Y3FeMg5 (P-62m)

This crystal was derived from Y3NiIn5 (P-62m; itself a constructed crystal) by replacing Ni by Fe, then replacing In by Mg.

Method
PBEsol: plane-wave DFT (VASP), gave the structure
HSE06: hybrid DFT (our DFT code), relaxed for itself

Computing times, on virtual CPUs of a shared AMD EPYC server
Method | k-points | One run
PBEsol (VASP) | 5×5×7 | not given
HISS (our DFT code) | 5×5×7 | 64 s on 12 CPUs
HSE06 (our DFT code) | 5×5×7 | 68 s on 12 CPUs
PBEsol+DMFT (w2dynamics) | 8×6×6 | not given
One run is the wall time to compute the 9-atom cell from scratch, at fixed geometry with those k-points, plus any analysis of its bands, orbitals and charges, which differs between methods. DMFT's k-points and times are for primitive cells, which can have fewer atoms, and one run covers its bands and all the iterations of its loop.

The anisotropy is the energy with the spins across an axis, as a mean over such directions, less that with them along it. Here that axis is the crystal's main axis of symmetry. It is the spin-orbit part alone, with no dipolar or shape energy, for a perfectly ordered crystal at 0 K, from the magnetic force theorem on a finer k-mesh than the one listed (in the first method, 10×10×15). In tests on 17 metals, PBEsol gave the measured sign for 16, but came within a factor of two for only 10. HSE06 tends to make a metal's bands too wide and its moments too large, so a GGA is often nearer to measurement. Bulk Y3FeMg5 was computed with parallel spins. At its relaxed geometry under PBEsol, one antiparallel start ends about 50 meV per magnetic atom lower, so the moment, gap and stability given are not the ground state's.

Structure
data_Y3FeMg5
_symmetry_space_group_name_H-M 'P-62m'
_symmetry_Int_Tables_number 189
_cell_length_a 7.619
_cell_length_b 7.619
_cell_length_c 4.309
_cell_angle_alpha 90
_cell_angle_beta 90
_cell_angle_gamma 120
loop_
_atom_site_label
_atom_site_fract_x
_atom_site_fract_y
_atom_site_fract_z
Fe1 0 0 0
Y1 0 0.3827 0
Mg1 0.3333 0.6667 0.5
Mg2 0 0.768 0.5

Properties
Property | Method and value
Formation energy (eV/atom) | PBEsol gives 0.079, HSE06 gives 0.013
Spin moment per atom (μB) | PBEsol gives 0.32, HSE06 gives 0.38
Volume per atom (Å³) | PBEsol gives 24.07, HSE06 gives 25.44
Magnetocrystalline anisotropy (positive for an easy axis), in meV/atom | PBEsol gives 0.051

It has no band gap in PBEsol, and the states at the Fermi level are mainly Fe d and Y d. It has none in HISS or HSE06 either. Dynamical mean-field theory (PBEsol+DMFT in w2dynamics; U = 6.6 eV and J = 0.82 eV on Fe d) describes the paramagnet at 600 K. Such results depend on U and J. The paramagnet is a metal whose quasiparticles are damped, so its mass enhancement is rough. It has a mass enhancement of 2.5 and unscreened d moments of up to 1.9 μB.

Stability
At 0 K, PBEsol in our DFT code finds no imaginary vibration at the zone centre. In PBEsol it is unstable against its elements.